Relaxed structures: P63/mmc TaS2(0001) on Fm-3m TiN(100)

7 cells of TaS2(0001) on 8 of TiN(100), with [1-100] along [011]; the film is strained by +4.0% and +3.0% in the plane and −0.7% along its normal. The learned potential PET-MAD placed the film on the substrate, for up to three pairs of terminations. DFT then relaxed up to 6 Å on each side of the interface, with the rest of the substrate held and the rest of the film rigid, and the same atoms of each slab alone.

The interface (48 N, 28 S, 14 Ta and 48 Ti atoms), relaxed in r2SCAN+rVV10:
138
Lattice="-5.9858 0 0 -2.9929 -11.9716 0 0 0 35.84" pbc="T T F"
N -5.984 -8.979 6.831
N -2.991 -8.979 6.831
N -5.984 -5.986 6.831
N -2.991 -5.986 6.831
N -5.984 -2.993 6.831
N -2.991 -2.993 6.831
N -5.984 0 6.831
N -2.991 0 6.831
Ti -7.482 -10.478 7.014
Ti -4.489 -10.478 7.014
Ti -7.482 -7.485 7.014
Ti -4.489 -7.485 7.014
Ti -4.489 -4.492 7.014
Ti -1.496 -4.492 7.014
Ti -4.489 -1.499 7.014
Ti -1.496 -1.499 7.014
N -7.482 -10.477 8.995
N -4.49 -10.477 8.995
Ti -5.988 -8.981 9.015
Ti -2.995 -8.981 9.015
N -7.482 -7.484 8.995
N -4.49 -7.484 8.995
Ti -5.988 -5.988 9.015
Ti -2.995 -5.988 9.015
N -4.49 -4.491 8.995
N -1.497 -4.491 8.995
Ti -5.988 -2.995 9.015
Ti -2.995 -2.995 9.015
N -4.49 -1.498 8.995
N -1.497 -1.498 8.995
Ti -2.995 -0.002 9.015
Ti -0.002 -0.002 9.015
Ti -7.485 -10.475 11.095
Ti -4.492 -10.475 11.095
N -5.986 -8.98 11.124
N -2.993 -8.98 11.124
Ti -7.485 -7.482 11.095
Ti -4.492 -7.482 11.095
N -5.986 -5.987 11.124
N -2.993 -5.987 11.124
Ti -4.492 -4.49 11.095
Ti -1.499 -4.49 11.095
N -5.986 -2.994 11.124
N -2.993 -2.994 11.124
Ti -4.492 -1.497 11.095
Ti -1.499 -1.497 11.095
N -2.993 -0.001 11.124
N -0.001 -0.001 11.124
Ti -2.996 -11.967 13.243
N -7.485 -10.475 13.206
N -4.492 -10.474 13.206
N -7.485 -7.484 13.209
N -4.492 -7.483 13.208
Ti -5.989 -5.993 13.248
N -4.493 -4.492 13.203
N -1.499 -4.492 13.203
Ti -5.989 -2.996 13.24
N -4.493 -1.497 13.2
N -1.499 -1.497 13.2
Ti -5.989 -8.984 13.253
Ti -2.996 -8.974 13.252
Ti -2.995 -5.984 13.253
Ti -2.995 -2.993 13.252
Ti -2.995 -0.002 13.252
Ti -7.492 -10.473 15.333
Ti -4.487 -10.472 15.333
Ti -7.485 -7.485 15.339
Ti -4.494 -7.484 15.339
Ti -4.504 -4.495 15.325
Ti -1.49 -4.496 15.325
N -5.991 -2.996 15.345
Ti -4.508 -1.496 15.319
Ti -1.486 -1.495 15.319
N -2.998 -11.968 15.352
N -5.991 -8.984 15.374
N -2.998 -8.975 15.369
N -5.991 -5.993 15.361
N -2.998 -5.984 15.375
N -2.998 -2.994 15.366
N -2.998 -0.003 15.372
Ti -2.999 -11.943 17.433
N -7.497 -10.484 17.406
N -4.489 -10.482 17.409
Ti -5.994 -9.059 17.443
Ti -3.002 -8.911 17.446
N -7.487 -7.483 17.416
N -4.499 -7.48 17.416
Ti -5.993 -6.04 17.441
Ti -3.001 -5.912 17.431
N -4.509 -4.483 17.395
N -1.492 -4.485 17.399
Ti -5.99 -3.005 17.427
Ti -2.996 -2.973 17.378
N -4.514 -1.501 17.384
N -1.487 -1.501 17.39
Ti -2.999 -0.056 17.403
S -3.008 -11.698 19.995
S -6.018 -9.864 19.993
S -3.019 -8.321 20.003
S -6.007 -6.473 20.002
S -3.031 -4.905 19.978
S -5.996 -3.098 19.985
S -3.039 -1.368 19.967
Ta -5.026 -11.655 21.507
Ta -7.977 -9.969 21.54
Ta -5 -8.225 21.54
Ta -2.016 -6.552 21.53
Ta -4.979 -4.811 21.532
Ta -2.042 -3.117 21.483
Ta -4.972 -1.405 21.528
S -3.031 -11.679 22.99
S -5.99 -9.941 23.014
S -3.009 -8.263 23.014
S -6.01 -6.507 23.005
S -2.993 -4.825 23.004
S -6.036 -3.104 22.977
S -2.989 -1.403 23.003
S -7.019 -11.632 25.952
S -4.026 -9.922 25.952
S -7.019 -8.212 25.952
S -4.026 -6.502 25.952
S -7.019 -4.791 25.952
S -4.026 -3.081 25.952
S -1.034 -1.371 25.952
Ta -5.027 -11.634 27.459
Ta -8.02 -9.924 27.459
Ta -5.027 -8.214 27.459
Ta -2.034 -6.504 27.459
Ta -5.027 -4.793 27.459
Ta -2.034 -3.083 27.459
Ta -5.027 -1.373 27.459
S -7.021 -11.634 28.985
S -4.028 -9.924 28.985
S -7.021 -8.213 28.985
S -4.028 -6.503 28.985
S -7.021 -4.793 28.985
S -4.028 -3.083 28.985
S -1.035 -1.373 28.985

The strained slab of P63/mmc TaS2(0001) alone (28 S and 14 Ta atoms), relaxed in r2SCAN+rVV10:
42
Lattice="-5.9858 0 0 -2.9929 -11.9716 0 0 0 22.4" pbc="T T F"
S -3.081 -11.584 6.663
S -6.074 -9.874 6.663
S -3.081 -8.164 6.663
S -6.074 -6.454 6.663
S -3.081 -4.743 6.663
S -6.074 -3.033 6.663
S -3.081 -1.323 6.663
Ta -5.073 -11.586 8.189
Ta -8.066 -9.876 8.189
Ta -5.073 -8.165 8.189
Ta -2.08 -6.455 8.189
Ta -5.073 -4.745 8.189
Ta -2.08 -3.035 8.189
Ta -5.073 -1.324 8.189
S -3.083 -11.584 9.706
S -6.076 -9.874 9.706
S -3.083 -8.164 9.706
S -6.076 -6.453 9.706
S -3.083 -4.743 9.706
S -6.076 -3.033 9.706
S -3.083 -1.323 9.706
S -7.076 -11.576 12.701
S -4.083 -9.866 12.701
S -7.076 -8.156 12.701
S -4.083 -6.446 12.701
S -7.076 -4.736 12.701
S -4.083 -3.025 12.701
S -1.09 -1.315 12.701
Ta -5.084 -11.579 14.207
Ta -8.077 -9.868 14.207
Ta -5.084 -8.158 14.207
Ta -2.091 -6.448 14.207
Ta -5.084 -4.738 14.207
Ta -2.091 -3.027 14.207
Ta -5.084 -1.317 14.207
S -7.078 -11.578 15.733
S -4.085 -9.868 15.733
S -7.078 -8.158 15.733
S -4.085 -6.447 15.733
S -7.078 -4.737 15.733
S -4.085 -3.027 15.733
S -1.092 -1.317 15.733
